Relaxed structures: I4/mmm In(001) on Fd-3m LuRh2(100)

5 cells of In(001) on 2 of LuRh2(100), with [2-10] along [001]; the film is strained by −0.1% and −0.1% in the plane and +0.5% along its normal. The learned potential PET-MAD placed the film on the substrate, for up to three pairs of terminations. DFT then relaxed up to 6 Å on each side of the interface, with the rest of the substrate held and the rest of the film rigid, and the same atoms of each slab alone.

The interface (In25Lu14Rh28), relaxed in r2SCAN+rVV10:
67
Lattice="5.2251 5.2251 0 -5.2251 5.2251 0 0 0 36" pbc="T T F"
Rh -2.612 5.91 6.57
Rh 2.613 5.91 6.57
Lu -0.004 5.18 7.159
Lu -0.004 10.405 7.159
Rh -1.352 2.581 8.016
Rh 1.344 2.586 8.011
Rh -1.352 7.806 8.016
Rh 1.344 7.811 8.011
Lu -2.615 5.135 9.014
Lu 2.611 5.135 9.014
Rh 0.001 1.31 9.824
Rh 0.001 3.911 9.828
Rh 0.001 6.535 9.824
Rh 0.001 9.136 9.828
Lu -2.612 7.792 10.753
Lu 2.613 7.792 10.753
Rh -3.919 5.225 11.699
Rh -1.306 5.225 11.699
Rh 1.306 5.225 11.699
Rh 3.919 5.225 11.699
Lu 0 2.613 12.623
Lu 0 7.838 12.623
Rh -2.616 3.88 13.511
Rh 2.597 3.882 13.509
Rh -2.606 6.499 13.573
Rh 2.606 6.49 13.55
Lu -0.014 5.211 14.439
Lu -0.004 10.438 14.449
Rh -1.319 2.591 15.377
Rh 1.296 2.609 15.383
Rh 1.293 7.82 15.357
Rh -1.314 7.882 15.408
Lu -2.608 5.201 16.238
Lu 2.598 5.186 16.246
Rh -0.009 6.457 17.147
Rh 0.018 1.226 17.174
Rh -0.002 3.863 17.252
Rh 0.125 9.091 17.289
Lu -2.631 7.791 18.037
Lu 2.628 7.8 17.989
Rh 1.466 5.268 19.119
In 4.013 5.127 19.243
In -1.245 5.179 19.261
Rh -3.813 5.439 19.425
In 0.171 2.659 19.814
In 0.175 7.803 19.778
In 2.719 7.099 21.21
In -2.455 6.703 21.525
In 1.933 4.289 21.843
In -4.999 5.099 22.084
In -1.043 4.017 22.742
In 0.192 7.214 22.923
In 0.173 1.964 25.111
In -2.962 3.009 25.111
In 1.218 5.099 25.111
In -1.917 6.144 25.111
In -0.872 9.279 25.111
In 2.261 3.001 27.454
In -0.874 4.046 27.454
In -4.01 5.091 27.454
In 3.306 6.136 27.454
In 0.171 7.181 27.454
In 0.171 1.959 29.817
In -2.964 3.004 29.817
In 1.216 5.094 29.817
In -1.919 6.139 29.817
In -0.874 9.274 29.817

The strained slab of I4/mmm In(001) alone (In25), relaxed in r2SCAN+rVV10:
25
Lattice="5.2251 5.2251 0 -5.2251 5.2251 0 0 0 23.04" pbc="T T F"
In 0.07 2.016 6.48
In 1.115 5.151 6.48
In -2.02 6.196 6.48
In 2.16 8.286 6.48
In -0.975 9.331 6.48
In 2.16 3.06 8.959
In -0.975 4.105 8.959
In -4.11 5.15 8.959
In 3.205 6.195 8.959
In 0.07 7.24 8.959
In 0.073 2.014 11.52
In 1.118 5.149 11.52
In -2.017 6.194 11.52
In 2.163 8.284 11.52
In -0.972 9.329 11.52
In 2.161 3.051 13.864
In -0.974 4.096 13.864
In -4.109 5.141 13.864
In 3.206 6.186 13.864
In 0.071 7.231 13.864
In 0.071 2.008 16.227
In 1.116 5.143 16.227
In -2.019 6.188 16.227
In 2.161 8.278 16.227
In -0.974 9.323 16.227

The interface (In25Lu14Rh28), relaxed in r2SCAN+rVV10:
67
Lattice="5.2251 5.2251 0 -5.2251 5.2251 0 0 0 38.4" pbc="T T F"
Lu -0.008 2.607 7.688
Lu -0.008 7.832 7.688
Rh -2.608 3.988 8.422
Rh 2.617 3.988 8.422
Rh -2.614 6.456 8.425
Rh 2.611 6.456 8.425
Lu -0.008 5.219 9.483
Lu 5.218 5.219 9.483
Rh -1.326 2.612 10.224
Rh 1.307 2.612 10.209
Rh -1.326 7.837 10.224
Rh 1.307 7.837 10.209
Lu -2.617 5.226 11.206
Lu 2.608 5.226 11.206
Rh 0 1.308 12.094
Rh 0 3.909 12.097
Rh 0 6.533 12.094
Rh 0 9.134 12.097
Lu -2.613 2.613 13.03
Lu 2.613 2.613 13.03
Rh -3.919 5.225 13.954
Rh -1.306 5.225 13.954
Rh 1.306 5.225 13.954
Rh 3.919 5.225 13.954
Lu -0.001 2.629 14.88
Lu 0.003 7.824 14.882
Rh -2.682 3.919 15.801
Rh 2.651 3.923 15.772
Rh -2.555 6.512 15.789
Rh 2.596 6.516 15.808
Lu -5.205 5.219 16.699
Lu 0 5.251 16.773
Rh 1.316 2.597 17.527
Rh -1.289 2.674 17.575
Rh -1.28 7.861 17.649
Rh 1.296 7.793 17.713
Lu 2.654 5.208 18.486
Lu -2.629 5.186 18.554
Rh 0.008 1.294 19.328
Rh 0.123 3.964 19.399
Rh 0.04 9.218 19.529
Rh -0.175 6.566 19.709
In 2.511 2.607 20.136
In -2.468 2.508 20.176
In 1.629 5.189 21.525
In -1.411 4.91 21.568
In -4.665 5.745 21.778
In -0.158 8.005 22.009
In 0.303 3.101 23.521
In -2.803 2.834 23.562
In 3.514 4.713 23.827
In -2.357 6.51 23.889
In 1.606 3.4 26.251
In -1.529 4.445 26.251
In -4.664 5.49 26.251
In 2.651 6.535 26.251
In -0.484 7.58 26.251
In -0.486 2.347 28.595
In 3.694 4.438 28.595
In 0.559 5.483 28.595
In -2.576 6.528 28.595
In 1.604 8.618 28.595
In 1.604 3.395 30.958
In -1.531 4.44 30.958
In -4.666 5.485 30.958
In 2.649 6.53 30.958
In -0.486 7.575 30.958

The interface (In25Lu14Rh28), relaxed in r2SCAN+rVV10:
67
Lattice="5.2251 5.2251 0 -5.2251 5.2251 0 0 0 35.84" pbc="T T F"
Rh -2.615 3.957 6.524
Rh 2.61 3.957 6.524
Rh -2.614 6.486 6.526
Rh 2.611 6.486 6.526
Lu -0.006 5.226 7.21
Lu 5.219 5.226 7.21
Rh -1.305 2.615 8.27
Rh 1.297 2.613 8.266
Rh -1.305 7.84 8.27
Rh 1.297 7.838 8.266
Lu -2.616 5.223 9.102
Lu 2.609 5.223 9.102
Rh -0.003 1.287 10.075
Rh -0.001 3.939 10.075
Rh -0.003 6.512 10.075
Rh -0.001 9.164 10.075
Lu -2.613 7.835 10.976
Lu 2.612 7.835 10.976
Rh -3.919 5.225 11.934
Rh -1.306 5.225 11.934
Rh 1.306 5.225 11.934
Rh 3.919 5.225 11.934
Lu 0 2.613 12.857
Lu 0 7.838 12.857
Rh -2.613 3.915 13.757
Rh 2.61 3.907 13.775
Rh -2.625 6.53 13.761
Rh 2.621 6.538 13.778
Lu 5.22 5.22 14.649
Lu 0.009 5.221 14.665
Rh 1.28 2.589 15.634
Rh -1.313 7.796 15.639
Rh 1.281 7.843 15.615
Rh -1.317 2.646 15.657
Lu -2.612 5.219 16.363
Lu 2.622 5.21 16.376
Rh -0.049 1.24 17.466
Rh 0.061 6.483 17.497
Rh -0.053 9.155 17.465
Rh 0.06 3.909 17.561
Lu -2.613 2.658 18.136
Lu -2.664 7.773 18.151
In 1.871 5.245 19.434
In -4.159 5.191 19.574
In -1.319 5.214 19.581
In -0.096 7.814 19.948
In -0.062 2.58 20.076
In 2.75 3.64 21.837
In 3.08 6.721 22.031
In -3.178 6.038 22.377
In -0.247 4.711 22.548
In 0.657 8.44 22.715
In 0.791 2.957 24.997
In -2.344 4.002 24.997
In 4.971 5.047 24.997
In 1.836 6.092 24.997
In -1.299 7.137 24.997
In -1.301 1.904 27.341
In 2.879 3.994 27.341
In -0.256 5.039 27.341
In -3.391 6.084 27.341
In 0.789 8.174 27.341
In 0.789 2.952 29.703
In -2.346 3.997 29.703
In 4.969 5.042 29.703
In 1.834 6.087 29.703
In -1.301 7.132 29.703
